Relaxed surfaces of Mo2C (Pn-3m)

Miller indices refer to the conventional cell with roughly a = 4.7 Å. A slab's termination, or an adsorbate's site, needn't be the most stable one. Unless it was free, the lattice is the bulk crystal's, which may come from another functional.

A (221) slab (28 C and 56 Mo atoms), relaxed in r2SCAN with the first 32 atoms held:
84
Lattice="6.3255 0 0 0 18.9766 0 0 0 25.0166" pbc="T T F"
C 3.163 4.217 10.645
C 0 13.705 10.645
Mo 1.581 5.271 11.017
Mo 4.744 5.271 11.017
Mo 1.581 14.76 11.017
Mo 4.744 14.76 11.017
C 0 6.326 11.39
C 3.163 15.814 11.39
Mo 0 2.636 11.763
Mo 3.163 2.636 11.763
Mo 0 12.124 11.763
Mo 3.163 12.124 11.763
C 3.163 8.434 12.136
C 0 17.922 12.136
Mo 1.581 0 12.508
Mo 4.744 0 12.508
Mo 1.581 9.488 12.508
Mo 4.744 9.488 12.508
C 3.163 1.054 12.881
C 0 10.543 12.881
Mo 0 6.853 13.254
Mo 3.163 6.853 13.254
Mo 0 16.341 13.254
Mo 3.163 16.341 13.254
C 0 3.163 13.627
C 3.163 12.651 13.627
Mo 1.581 4.217 13.999
Mo 4.744 4.217 13.999
Mo 1.581 13.705 13.999
Mo 4.744 13.705 13.999
C 3.163 5.271 14.372
C 0 14.76 14.372
C 0 4.954 7.702
C 3.163 14.7 7.844
C 0 16.362 7.93
Mo 0 18.487 8.058
Mo 3.163 18.301 8.294
C 3.163 6.925 8.41
C 3.163 1.349 8.496
C 0 1.507 8.495
Mo 1.698 5.526 8.492
Mo 4.628 5.526 8.492
Mo 1.766 15.925 8.636
Mo 4.56 15.925 8.636
Mo 3.163 3.386 8.929
Mo 0 12.804 9.043
Mo 0 3.424 9.112
C 0 9.444 9.198
C 3.163 11.314 9.268
Mo 3.163 13.362 9.257
Mo 1.569 1.067 9.767
Mo 4.757 1.067 9.767
Mo 1.361 10.796 9.834
Mo 4.965 10.796 9.834
Mo 0 17.476 10.186
Mo 3.163 7.353 10.313
Mo 3.163 17.692 10.623
Mo 0 8.199 10.695
Mo 3.163 10.778 14.322
Mo 0 1.285 14.393
Mo 0 11.624 14.704
Mo 3.163 1.5 14.83
Mo 1.802 8.181 15.183
Mo 4.524 8.181 15.183
Mo 1.594 17.91 15.25
Mo 4.731 17.91 15.25
C 0 7.662 15.749
Mo 0 5.614 15.76
C 3.163 9.532 15.819
Mo 3.163 15.553 15.905
Mo 3.163 6.173 15.973
Mo 0 15.591 16.087
Mo 1.397 3.051 16.381
Mo 4.929 3.051 16.381
Mo 1.465 13.45 16.525
Mo 4.86 13.45 16.525
C 3.163 17.469 16.522
C 0 17.628 16.52
C 0 12.051 16.606
Mo 0 0.676 16.723
Mo 3.163 0.489 16.958
C 3.163 2.614 17.087
C 0 4.277 17.172
C 3.163 14.022 17.315

A (221) slab (14 C and 28 Mo atoms), relaxed in r2SCAN with the first 15 atoms held:
42
Lattice="6.3255 0 0 3.1628 9.4883 0 0 0 24.6439" pbc="T T F"
C 6.326 5.271 10.645
Mo 4.744 6.326 11.017
Mo 7.907 6.326 11.017
C 3.163 7.38 11.39
Mo 3.163 3.69 11.763
Mo 6.326 3.69 11.763
C 3.163 0 12.136
Mo 1.581 1.054 12.508
Mo 4.744 1.054 12.508
C 6.326 2.109 12.881
Mo 3.163 7.907 13.254
Mo 6.326 7.907 13.254
C 3.163 4.217 13.627
Mo 4.744 5.271 13.999
Mo 7.907 5.271 13.999
C 3.163 6.18 7.856
C 6.326 7.997 7.967
Mo 3.163 0.643 8.156
Mo 6.326 0.417 8.318
C 6.326 2.455 8.438
Mo 4.55 7.482 8.618
Mo 8.101 7.482 8.618
C 3.163 2.767 8.703
Mo 6.326 4.428 8.976
Mo 3.163 4.802 9.199
Mo 1.543 2.222 9.785
Mo 4.783 2.222 9.785
Mo 6.326 9.004 10.183
Mo 3.163 9.249 10.642
Mo 3.163 2.199 14.364
Mo 6.326 1.791 14.842
Mo 4.975 9.14 15.187
Mo 7.676 9.14 15.187
C 6.326 7.678 15.495
Mo 3.163 6.436 15.734
C 3.163 8.579 15.675
C 3.163 1.057 15.92
Mo 6.326 5.69 15.852
Mo 1.831 3.803 16.066
Mo 4.495 3.803 16.066
C 6.326 3.33 16.452
C 3.163 4.977 17.045

A (100) slab (12 C and 24 Mo atoms), relaxed in r2SCAN with the first 16 atoms held:
36
Lattice="4.4728 0 0 0 8.9456 0 0 0 27.9985" pbc="T T F"
Mo 3.355 1.118 11.763
Mo 1.118 3.355 11.763
Mo 3.355 5.591 11.763
Mo 1.118 7.827 11.763
C 2.236 2.236 12.881
C 2.236 6.709 12.881
Mo 1.118 1.118 13.999
Mo 3.355 3.355 13.999
Mo 1.118 5.591 13.999
Mo 3.355 7.827 13.999
C 0 0 15.117
C 0 4.473 15.117
Mo 3.355 1.118 16.236
Mo 1.118 3.355 16.236
Mo 3.355 5.591 16.236
Mo 1.118 7.827 16.236
C 2.236 6.709 8.416
C 2.236 2.236 8.564
Mo 3.698 5.425 8.615
Mo 0.775 7.994 8.615
C 3.489 0.948 9.626
C 0.984 3.525 9.626
Mo 1.18 1.256 9.901
Mo 3.293 3.217 9.901
Mo 1.25 5.57 10.04
Mo 3.223 7.848 10.04
C 2.236 2.236 17.406
C 2.236 6.709 17.717
Mo 0.798 5.381 17.877
Mo 3.675 8.037 17.877
Mo 0.952 1.366 18.644
Mo 3.521 3.107 18.644
C 0.335 4.513 19.584
C 4.138 8.905 19.584
Mo 3.483 1.475 20.539
Mo 0.989 2.998 20.539
